Relaxed surfaces of Th2V2O9 (Cmce)

Miller indices refer to the conventional cell with roughly a = 7.3 Å, b = 9.4 Å, c = 13.4 Å. A slab's termination, or an adsorbate's site, needn't be the most stable one. Unless it was free, the lattice is the bulk crystal's, which may come from another functional.

A (100) slab with H added as an adsorbate (1 H, 36 O, 8 Th and 8 V atoms, net moment 1 μB), relaxed in r2SCAN+U with the first 22 atoms held:
53
Lattice="9.6572 0 0 0 13.2439 0 0 0 21.9207" pbc="T T F"
O 3.039 0.904 6.649
O 7.867 5.721 6.649
O 1.778 7.528 6.649
O 6.606 12.344 6.65
O 8.218 3.059 7.63
O 3.389 3.567 7.628
O 6.255 9.681 7.63
O 1.428 10.19 7.63
O 9.651 0.003 7.712
O 4.822 6.624 7.713
V 3.773 1.902 7.795
V 8.601 4.725 7.795
V 1.044 8.524 7.795
V 5.872 11.347 7.796
Th 7.649 0.829 7.932
O 5.451 1.654 7.86
O 0.622 4.973 7.858
Th 2.821 5.797 7.932
Th 6.825 7.451 7.931
O 9.023 8.277 7.859
O 4.194 11.595 7.861
Th 1.996 12.421 7.931
O 3.019 1.113 9.196
O 7.84 5.519 9.192
O 1.803 7.743 9.198
O 6.641 12.107 9.187
O 7.827 1.064 10.226
O 2.994 5.501 10.23
O 6.618 7.759 10.227
O 1.872 12.106 10.24
Th 2.915 0.776 11.482
Th 7.633 5.84 11.489
Th 1.996 7.451 11.496
O 9.082 11.548 11.522
Th 6.896 12.399 11.462
O 0.73 1.919 11.557
H 1.048 2.83 11.647
V 3.757 4.721 11.627
O 5.429 4.953 11.561
O 4.173 8.289 11.557
V 5.852 8.536 11.629
V 1.094 11.335 11.638
V 8.455 1.969 11.716
O 0.001 6.636 11.717
O 4.867 13.238 11.718
O 3.32 3.057 11.783
O 8.179 3.68 11.841
O 6.255 10.185 11.809
O 1.483 9.684 11.855
O 7.826 0.802 12.794
O 3.03 5.714 12.779
O 6.575 7.537 12.78
O 1.773 12.394 12.773

A (100) slab with H added as an adsorbate (1 H, 36 O, 8 Th and 8 V atoms, net moment 1 μB), relaxed in r2SCAN+U with the first 22 atoms held:
53
Lattice="9.6572 0 0 0 13.2439 0 0 0 21.9207" pbc="T T F"
O 3.039 0.904 6.649
O 7.867 5.721 6.649
O 1.778 7.528 6.649
O 6.606 12.344 6.65
O 8.218 3.059 7.63
O 3.389 3.567 7.628
O 6.255 9.681 7.63
O 1.428 10.19 7.63
O 9.651 0.003 7.712
O 4.822 6.624 7.713
V 3.773 1.902 7.795
V 8.601 4.725 7.795
V 1.044 8.524 7.795
V 5.872 11.347 7.796
Th 7.649 0.829 7.932
O 5.451 1.654 7.86
O 0.622 4.973 7.858
Th 2.821 5.797 7.932
Th 6.825 7.451 7.931
O 9.023 8.277 7.859
O 4.194 11.595 7.861
Th 1.996 12.421 7.931
O 3.013 1.117 9.199
O 7.851 5.483 9.19
O 1.799 7.742 9.193
O 6.623 12.152 9.203
O 7.817 1.167 10.238
O 2.972 5.492 10.226
O 6.644 7.652 10.225
O 1.774 12.143 10.229
Th 2.788 0.849 11.491
O 5.42 4.933 11.506
Th 7.638 5.82 11.463
Th 1.979 7.462 11.486
O 4.074 8.433 11.49
Th 6.807 12.55 11.477
O 0.622 1.683 11.553
V 8.607 1.943 11.635
V 3.753 4.717 11.618
H 7.586 9.987 11.648
V 1.003 11.373 11.628
O 8.967 11.622 11.552
O 9.641 6.67 11.717
V 5.779 8.399 11.701
O 4.784 13.225 11.742
O 3.358 3.047 11.817
O 8.235 3.583 11.828
O 1.348 9.715 11.807
O 6.635 10.151 11.777
O 7.86 0.947 12.783
O 3.072 5.753 12.765
O 6.572 7.376 12.813
O 1.733 12.368 12.778

A (100) slab with H added as an adsorbate (1 H, 36 O, 8 Th and 8 V atoms, net moment 1 μB), relaxed in r2SCAN+U with the first 22 atoms held:
53
Lattice="9.6572 0 0 0 13.2439 0 0 0 21.9207" pbc="T T F"
O 3.039 0.904 6.649
O 7.867 5.721 6.649
O 1.778 7.528 6.649
O 6.606 12.344 6.65
O 8.218 3.059 7.63
O 3.389 3.567 7.628
O 6.255 9.681 7.63
O 1.428 10.19 7.63
O 9.651 0.003 7.712
O 4.822 6.624 7.713
V 3.773 1.902 7.795
V 8.601 4.725 7.795
V 1.044 8.524 7.795
V 5.872 11.347 7.796
Th 7.649 0.829 7.932
O 5.451 1.654 7.86
O 0.622 4.973 7.858
Th 2.821 5.797 7.932
Th 6.825 7.451 7.931
O 9.023 8.277 7.859
O 4.194 11.595 7.861
Th 1.996 12.421 7.931
O 3.027 1.143 9.202
O 7.837 5.504 9.195
O 1.802 7.724 9.189
O 6.636 12.125 9.199
O 7.808 1.118 10.242
O 2.99 5.462 10.222
O 6.627 7.746 10.234
O 1.816 12.216 10.212
Th 2.659 0.861 11.453
O 5.433 4.958 11.541
Th 7.62 5.793 11.494
Th 1.965 7.421 11.494
O 9.004 11.518 11.529
Th 7.028 12.286 11.474
O 0.56 1.729 11.565
V 3.76 4.695 11.621
O 4.189 8.246 11.564
V 5.853 8.503 11.639
V 8.526 1.909 11.653
O 9.616 6.574 11.726
V 1.133 11.289 11.675
O 3.398 3.017 11.799
O 1.454 9.562 11.813
O 6.22 10.178 11.841
O 8.104 3.549 11.855
O 4.724 12.919 11.969
H 4.339 12.152 12.423
O 7.855 0.86 12.788
O 3.036 5.678 12.777
O 6.578 7.502 12.786
O 1.89 12.434 12.757

A (100) slab with H added as an adsorbate (1 H, 36 O, 8 Th and 8 V atoms, net moment 1 μB), relaxed in r2SCAN+U with the first 22 atoms held:
53
Lattice="9.6572 0 0 0 13.2439 0 0 0 21.9207" pbc="T T F"
O 3.039 0.904 6.649
O 7.867 5.721 6.649
O 1.778 7.528 6.649
O 6.606 12.344 6.65
O 8.218 3.059 7.63
O 3.389 3.567 7.628
O 6.255 9.681 7.63
O 1.428 10.19 7.63
O 9.651 0.003 7.712
O 4.822 6.624 7.713
V 3.773 1.902 7.795
V 8.601 4.725 7.795
V 1.044 8.524 7.795
V 5.872 11.347 7.796
Th 7.649 0.829 7.932
O 5.451 1.654 7.86
O 0.622 4.973 7.858
Th 2.821 5.797 7.932
Th 6.825 7.451 7.931
O 9.023 8.277 7.859
O 4.194 11.595 7.861
Th 1.996 12.421 7.931
O 3.013 1.125 9.201
O 7.843 5.526 9.188
O 1.806 7.741 9.196
O 6.64 12.096 9.195
O 7.764 1.06 10.221
O 3.027 5.511 10.231
O 6.66 7.789 10.225
O 1.783 12.147 10.233
Th 6.973 12.388 11.449
Th 2.595 0.962 11.47
O 0.611 1.696 11.506
Th 7.688 5.833 11.495
Th 2.032 7.451 11.491
V 3.803 4.741 11.632
O 5.464 5.014 11.561
O 4.215 8.287 11.555
V 5.891 8.549 11.629
V 1.093 11.335 11.644
O 9.055 11.477 11.58
V 8.48 1.964 11.69
O 0.035 6.675 11.731
O 3.448 3.06 11.808
O 8.19 3.692 11.823
O 1.564 9.707 11.832
O 6.244 10.226 11.824
O 4.638 12.897 11.889
H 4.282 12.062 12.227
O 7.756 0.793 12.758
O 3.066 5.727 12.783
O 6.616 7.563 12.782
O 1.778 12.377 12.783

A (100) slab with H added as an adsorbate (1 H, 36 O, 8 Th and 8 V atoms, net moment 1 μB), relaxed in r2SCAN+U with the first 22 atoms held:
53
Lattice="9.6572 0 0 0 13.2439 0 0 0 21.9207" pbc="T T F"
O 3.039 0.904 6.649
O 7.867 5.721 6.649
O 1.778 7.528 6.649
O 6.606 12.344 6.65
O 8.218 3.059 7.63
O 3.389 3.567 7.628
O 6.255 9.681 7.63
O 1.428 10.19 7.63
O 9.651 0.003 7.712
O 4.822 6.624 7.713
V 3.773 1.902 7.795
V 8.601 4.725 7.795
V 1.044 8.524 7.795
V 5.872 11.347 7.796
Th 7.649 0.829 7.932
O 5.451 1.654 7.86
O 0.622 4.973 7.858
Th 2.821 5.797 7.932
Th 6.825 7.451 7.931
O 9.023 8.277 7.859
O 4.194 11.595 7.861
Th 1.996 12.421 7.931
O 3.024 1.112 9.193
O 7.843 5.525 9.191
O 1.805 7.745 9.197
O 6.645 12.1 9.188
O 7.792 1.052 10.243
O 3.024 5.514 10.228
O 6.637 7.771 10.225
O 1.843 12.116 10.238
O 0.731 1.672 11.449
Th 6.871 12.423 11.434
Th 2.892 0.837 11.482
V 8.731 2.042 11.539
Th 7.66 5.863 11.482
Th 2.012 7.472 11.493
V 3.792 4.747 11.635
O 5.465 5.016 11.576
O 4.194 8.311 11.56
V 5.872 8.555 11.624
O 9.068 11.604 11.614
O 4.878 0.008 11.728
O 0.006 6.687 11.727
V 1.091 11.368 11.656
O 3.44 3.077 11.816
O 8.262 3.68 11.775
O 1.472 9.707 11.844
O 6.265 10.211 11.788
O 3.045 5.742 12.779
O 6.605 7.571 12.78
O 1.818 12.388 12.793
O 7.898 0.905 12.854
H 8.297 0.909 13.728

A (100) slab (36 O, 8 Th and 8 V atoms), relaxed in r2SCAN+U with the first 22 atoms held:
52
Lattice="9.6572 0 0 0 13.2439 0 0 0 21.9207" pbc="T T F"
O 3.039 0.904 6.649
O 7.867 5.721 6.649
O 1.778 7.528 6.649
O 6.606 12.344 6.65
O 8.218 3.059 7.63
O 3.389 3.567 7.628
O 6.255 9.681 7.63
O 1.428 10.19 7.63
O 9.651 0.003 7.712
O 4.822 6.624 7.713
V 3.773 1.902 7.795
V 8.601 4.725 7.795
V 1.044 8.524 7.795
V 5.872 11.347 7.796
Th 7.649 0.829 7.932
O 5.451 1.654 7.86
O 0.622 4.973 7.858
Th 2.821 5.797 7.932
Th 6.825 7.451 7.931
O 9.023 8.277 7.859
O 4.194 11.595 7.861
Th 1.996 12.421 7.931
O 3.011 1.121 9.196
O 7.841 5.507 9.196
O 1.803 7.741 9.196
O 6.633 12.129 9.196
O 7.839 1.118 10.226
O 3.012 5.508 10.226
O 6.636 7.742 10.226
O 1.809 12.129 10.226
Th 2.822 0.83 11.49
Th 7.65 5.798 11.49
Th 1.997 7.453 11.491
Th 6.825 12.419 11.49
O 0.623 1.656 11.555
V 8.602 1.901 11.625
V 3.773 4.727 11.626
O 5.452 4.975 11.56
O 4.195 8.275 11.558
V 5.873 8.523 11.626
V 1.046 11.348 11.627
O 9.024 11.594 11.558
O 4.824 0.003 11.706
O 9.651 6.625 11.706
O 3.391 3.062 11.794
O 8.217 3.565 11.793
O 1.43 9.684 11.796
O 6.257 10.188 11.793
O 7.871 0.904 12.773
O 3.039 5.724 12.772
O 6.607 7.526 12.772
O 1.779 12.348 12.772
